Relaxed surfaces of Ti3N2 (R-3c)

Miller indices refer to the conventional cell with roughly a = 5.2 Å, c = 14.4 Å. A slab's termination, or an adsorbate's site, needn't be the most stable one. Unless it was free, the lattice is the bulk crystal's, which may come from another functional.

A (11-23) slab with O added as an adsorbate (16 N, 1 O and 24 Ti atoms), relaxed in r2SCAN with the first 25 atoms held:
41
Lattice="5.6563 0 0 2.3632 8.6381 0 0 0 23.7082" pbc="T T F"
N 6.909 5.954 6.425
N 2.424 2.466 6.974
Ti 3.411 0.71 7.106
Ti 5.207 6.397 7.119
N 4.156 8.182 7.078
Ti 4.263 3.388 7.187
Ti 0.752 1.356 7.411
Ti 1.482 4.246 7.4
Ti 2.409 7.147 7.362
N 5.253 4.745 8.261
N 4.618 1.839 8.361
Ti 2.714 2.341 9.269
Ti 3.519 5.269 9.289
Ti 4.29 8.069 9.306
N 2.417 7.07 9.392
N 1.793 4.173 9.497
Ti 5.591 3.168 9.65
Ti 4.745 0.244 9.678
Ti 6.348 5.957 9.664
N 2.888 0.75 10.557
N 4.628 6.478 10.652
Ti 1.169 1.271 11.544
Ti 2.772 6.985 11.53
Ti 1.925 4.061 11.558
N 5.723 3.055 11.712
N 5.101 0.161 11.865
Ti 4.008 1.953 11.907
Ti 4.8 4.892 11.946
Ti 5.589 7.8 11.922
N 2.891 5.384 12.835
N 2.267 2.495 12.925
Ti 6.046 3.003 13.808
Ti 6.795 5.888 13.907
Ti 5.14 0.019 13.96
Ti 3.266 3.817 13.999
Ti 2.356 0.877 14.09
N 5.617 7.709 14.082
N 5.082 4.786 14.236
Ti 4.035 6.534 14.164
N 0.634 1.313 14.748
O 2.391 7.011 14.98

A (11-23) slab with O added as an adsorbate (16 N, 1 O and 24 Ti atoms), relaxed in r2SCAN with the first 25 atoms held:
41
Lattice="5.6563 0 0 2.3632 8.6381 0 0 0 23.7082" pbc="T T F"
N 6.909 5.954 6.425
N 2.424 2.466 6.974
Ti 3.411 0.71 7.106
Ti 5.207 6.397 7.119
N 4.156 8.182 7.078
Ti 4.263 3.388 7.187
Ti 0.752 1.356 7.411
Ti 1.482 4.246 7.4
Ti 2.409 7.147 7.362
N 5.253 4.745 8.261
N 4.618 1.839 8.361
Ti 2.714 2.341 9.269
Ti 3.519 5.269 9.289
Ti 4.29 8.069 9.306
N 2.417 7.07 9.392
N 1.793 4.173 9.497
Ti 5.591 3.168 9.65
Ti 4.745 0.244 9.678
Ti 6.348 5.957 9.664
N 2.888 0.75 10.557
N 4.628 6.478 10.652
Ti 1.169 1.271 11.544
Ti 2.772 6.985 11.53
Ti 1.925 4.061 11.558
N 5.723 3.055 11.712
N 5.094 0.149 11.797
Ti 3.992 1.955 11.928
Ti 4.808 4.892 11.933
Ti 5.581 7.806 11.915
N 2.936 5.379 12.757
N 2.277 2.512 12.985
Ti 5.086 0.094 13.802
Ti 6.018 2.949 13.778
Ti 6.864 5.876 13.935
Ti 2.324 0.849 14.109
Ti 3.226 3.938 14.117
N 5.716 7.667 14.144
N 5.138 4.755 14.153
Ti 4.081 6.431 14.226
N 0.612 1.227 14.778
O 2.574 5.499 15.22

A (11-23) slab (16 N and 24 Ti atoms), relaxed in HSE06+D4 with the first 25 atoms held:
40
Lattice="5.6563 0 0 2.3632 8.6381 0 0 0 23.7082" pbc="T T F"
N 6.909 5.954 6.425
N 2.424 2.466 6.974
Ti 3.411 0.71 7.106
Ti 5.207 6.397 7.119
N 4.156 8.182 7.078
Ti 4.263 3.388 7.187
Ti 0.752 1.356 7.411
Ti 1.482 4.246 7.4
Ti 2.409 7.147 7.362
N 5.253 4.745 8.261
N 4.618 1.839 8.361
Ti 2.714 2.341 9.269
Ti 3.519 5.269 9.289
Ti 4.29 8.069 9.306
N 2.417 7.07 9.392
N 1.793 4.173 9.497
Ti 5.591 3.168 9.65
Ti 4.745 0.244 9.678
Ti 6.348 5.957 9.664
N 2.888 0.75 10.557
N 4.628 6.478 10.652
Ti 1.169 1.271 11.544
Ti 2.772 6.985 11.53
Ti 1.925 4.061 11.558
N 5.723 3.055 11.712
N 5.099 0.165 11.794
Ti 3.995 1.962 11.895
Ti 4.802 4.879 11.904
Ti 5.588 7.796 11.862
N 2.897 5.388 12.82
N 2.271 2.487 12.915
Ti 6.757 5.872 13.734
Ti 5.087 0.065 13.797
Ti 6.036 3.001 13.77
Ti 2.302 0.83 14.017
Ti 3.252 3.848 13.968
Ti 4.12 6.513 14.042
N 5.71 7.688 14.069
N 5.08 4.764 14.188
N 0.604 1.269 14.667

A (11-23) slab with O added as an adsorbate (16 N, 1 O and 24 Ti atoms), relaxed in HSE06+D4 with the first 25 atoms held:
41
Lattice="5.6563 0 0 2.3632 8.6381 0 0 0 23.7082" pbc="T T F"
N 6.909 5.954 6.425
N 2.424 2.466 6.974
Ti 3.411 0.71 7.106
Ti 5.207 6.397 7.119
N 4.156 8.182 7.078
Ti 4.263 3.388 7.187
Ti 0.752 1.356 7.411
Ti 1.482 4.246 7.4
Ti 2.409 7.147 7.362
N 5.253 4.745 8.261
N 4.618 1.839 8.361
Ti 2.714 2.341 9.269
Ti 3.519 5.269 9.289
Ti 4.29 8.069 9.306
N 2.417 7.07 9.392
N 1.793 4.173 9.497
Ti 5.591 3.168 9.65
Ti 4.745 0.244 9.678
Ti 6.348 5.957 9.664
N 2.888 0.75 10.557
N 4.628 6.478 10.652
Ti 1.169 1.271 11.544
Ti 2.772 6.985 11.53
Ti 1.925 4.061 11.558
N 5.723 3.055 11.712
N 5.099 0.168 11.837
Ti 4.01 1.955 11.879
Ti 4.808 4.894 11.915
Ti 5.584 7.799 11.891
N 2.891 5.38 12.802
N 2.28 2.505 12.895
Ti 6.045 3.017 13.767
Ti 6.786 5.886 13.837
Ti 7.495 8.625 13.9
Ti 2.372 0.883 14.03
Ti 3.266 3.828 13.95
N 5.603 7.713 14.024
Ti 4.034 6.535 14.111
N 5.069 4.79 14.183
N 0.642 1.287 14.615
O 2.386 7.001 14.913

A (11-23) slab with O added as an adsorbate (16 N, 1 O and 24 Ti atoms), relaxed in HSE06+D4 with the first 25 atoms held:
41
Lattice="5.6563 0 0 2.3632 8.6381 0 0 0 23.7082" pbc="T T F"
N 6.909 5.954 6.425
N 2.424 2.466 6.974
Ti 3.411 0.71 7.106
Ti 5.207 6.397 7.119
N 4.156 8.182 7.078
Ti 4.263 3.388 7.187
Ti 0.752 1.356 7.411
Ti 1.482 4.246 7.4
Ti 2.409 7.147 7.362
N 5.253 4.745 8.261
N 4.618 1.839 8.361
Ti 2.714 2.341 9.269
Ti 3.519 5.269 9.289
Ti 4.29 8.069 9.306
N 2.417 7.07 9.392
N 1.793 4.173 9.497
Ti 5.591 3.168 9.65
Ti 4.745 0.244 9.678
Ti 6.348 5.957 9.664
N 2.888 0.75 10.557
N 4.628 6.478 10.652
Ti 1.169 1.271 11.544
Ti 2.772 6.985 11.53
Ti 1.925 4.061 11.558
N 5.723 3.055 11.712
N 5.092 0.151 11.779
Ti 3.988 1.951 11.905
Ti 4.803 4.888 11.895
Ti 5.574 7.806 11.877
N 2.933 5.373 12.72
N 2.288 2.511 12.941
Ti 5.059 0.076 13.748
Ti 6 2.986 13.74
Ti 6.856 5.871 13.882
Ti 2.321 0.858 14.063
Ti 3.198 3.949 14.068
N 5.117 4.756 14.114
N 5.697 7.67 14.09
Ti 4.082 6.418 14.164
N 0.603 1.224 14.65
O 2.567 5.533 15.155

A (11-23) slab with H added as an adsorbate (1 H, 16 N and 24 Ti atoms), relaxed in r2SCAN with the first 25 atoms held:
41
Lattice="5.6563 0 0 2.3632 8.6381 0 0 0 23.7082" pbc="T T F"
N 6.909 5.954 6.425
N 2.424 2.466 6.974
Ti 3.411 0.71 7.106
Ti 5.207 6.397 7.119
N 4.156 8.182 7.078
Ti 4.263 3.388 7.187
Ti 0.752 1.356 7.411
Ti 1.482 4.246 7.4
Ti 2.409 7.147 7.362
N 5.253 4.745 8.261
N 4.618 1.839 8.361
Ti 2.714 2.341 9.269
Ti 3.519 5.269 9.289
Ti 4.29 8.069 9.306
N 2.417 7.07 9.392
N 1.793 4.173 9.497
Ti 5.591 3.168 9.65
Ti 4.745 0.244 9.678
Ti 6.348 5.957 9.664
N 2.888 0.75 10.557
N 4.628 6.478 10.652
Ti 1.169 1.271 11.544
Ti 2.772 6.985 11.53
Ti 1.925 4.061 11.558
N 5.723 3.055 11.712
N 5.097 0.151 11.815
Ti 3.996 1.956 11.92
Ti 4.808 4.895 11.941
Ti 5.584 7.798 11.913
N 2.912 5.392 12.79
N 2.278 2.494 12.956
Ti 5.108 0.076 13.837
Ti 6.018 2.978 13.799
Ti 6.794 5.85 13.852
Ti 2.324 0.847 14.098
Ti 3.205 3.896 14.056
Ti 4.096 6.495 14.139
N 5.727 7.682 14.125
N 5.114 4.763 14.218
N 0.617 1.256 14.778
H 2.651 5.525 15.159

A (11-23) slab with H added as an adsorbate (1 H, 16 N and 24 Ti atoms), relaxed in r2SCAN with the first 25 atoms held:
41
Lattice="5.6563 0 0 2.3632 8.6381 0 0 0 23.7082" pbc="T T F"
N 6.909 5.954 6.425
N 2.424 2.466 6.974
Ti 3.411 0.71 7.106
Ti 5.207 6.397 7.119
N 4.156 8.182 7.078
Ti 4.263 3.388 7.187
Ti 0.752 1.356 7.411
Ti 1.482 4.246 7.4
Ti 2.409 7.147 7.362
N 5.253 4.745 8.261
N 4.618 1.839 8.361
Ti 2.714 2.341 9.269
Ti 3.519 5.269 9.289
Ti 4.29 8.069 9.306
N 2.417 7.07 9.392
N 1.793 4.173 9.497
Ti 5.591 3.168 9.65
Ti 4.745 0.244 9.678
Ti 6.348 5.957 9.664
N 2.888 0.75 10.557
N 4.628 6.478 10.652
Ti 1.169 1.271 11.544
Ti 2.772 6.985 11.53
Ti 1.925 4.061 11.558
N 5.723 3.055 11.712
N 5.1 0.159 11.833
Ti 3.996 1.961 11.911
Ti 4.8 4.884 11.938
Ti 5.59 7.796 11.91
N 2.895 5.386 12.834
N 2.267 2.483 12.941
Ti 6.041 2.978 13.804
Ti 5.124 0.028 13.867
Ti 6.779 5.855 13.858
Ti 3.249 3.835 14.015
Ti 2.342 0.834 14.08
Ti 4.079 6.51 14.115
N 5.689 7.678 14.111
N 5.088 4.767 14.229
N 0.623 1.255 14.75
H 2.384 6.985 14.854

A (11-23) slab with H added as an adsorbate (1 H, 16 N and 24 Ti atoms), relaxed in HSE06+D4 with the first 25 atoms held:
41
Lattice="5.6563 0 0 2.3632 8.6381 0 0 0 23.7082" pbc="T T F"
N 6.909 5.954 6.425
N 2.424 2.466 6.974
Ti 3.411 0.71 7.106
Ti 5.207 6.397 7.119
N 4.156 8.182 7.078
Ti 4.263 3.388 7.187
Ti 0.752 1.356 7.411
Ti 1.482 4.246 7.4
Ti 2.409 7.147 7.362
N 5.253 4.745 8.261
N 4.618 1.839 8.361
Ti 2.714 2.341 9.269
Ti 3.519 5.269 9.289
Ti 4.29 8.069 9.306
N 2.417 7.07 9.392
N 1.793 4.173 9.497
Ti 5.591 3.168 9.65
Ti 4.745 0.244 9.678
Ti 6.348 5.957 9.664
N 2.888 0.75 10.557
N 4.628 6.478 10.652
Ti 1.169 1.271 11.544
Ti 2.772 6.985 11.53
Ti 1.925 4.061 11.558
N 5.723 3.055 11.712
N 5.1 0.166 11.808
Ti 3.992 1.967 11.886
Ti 4.802 4.879 11.904
Ti 5.587 7.797 11.873
N 2.895 5.383 12.804
N 2.276 2.485 12.913
Ti 6.045 2.995 13.766
Ti 6.776 5.848 13.796
Ti 7.472 8.636 13.812
Ti 2.345 0.824 14.013
Ti 3.245 3.844 13.966
Ti 4.085 6.499 14.063
N 5.675 7.673 14.057
N 5.076 4.766 14.178
N 0.62 1.236 14.622
H 2.38 6.974 14.785
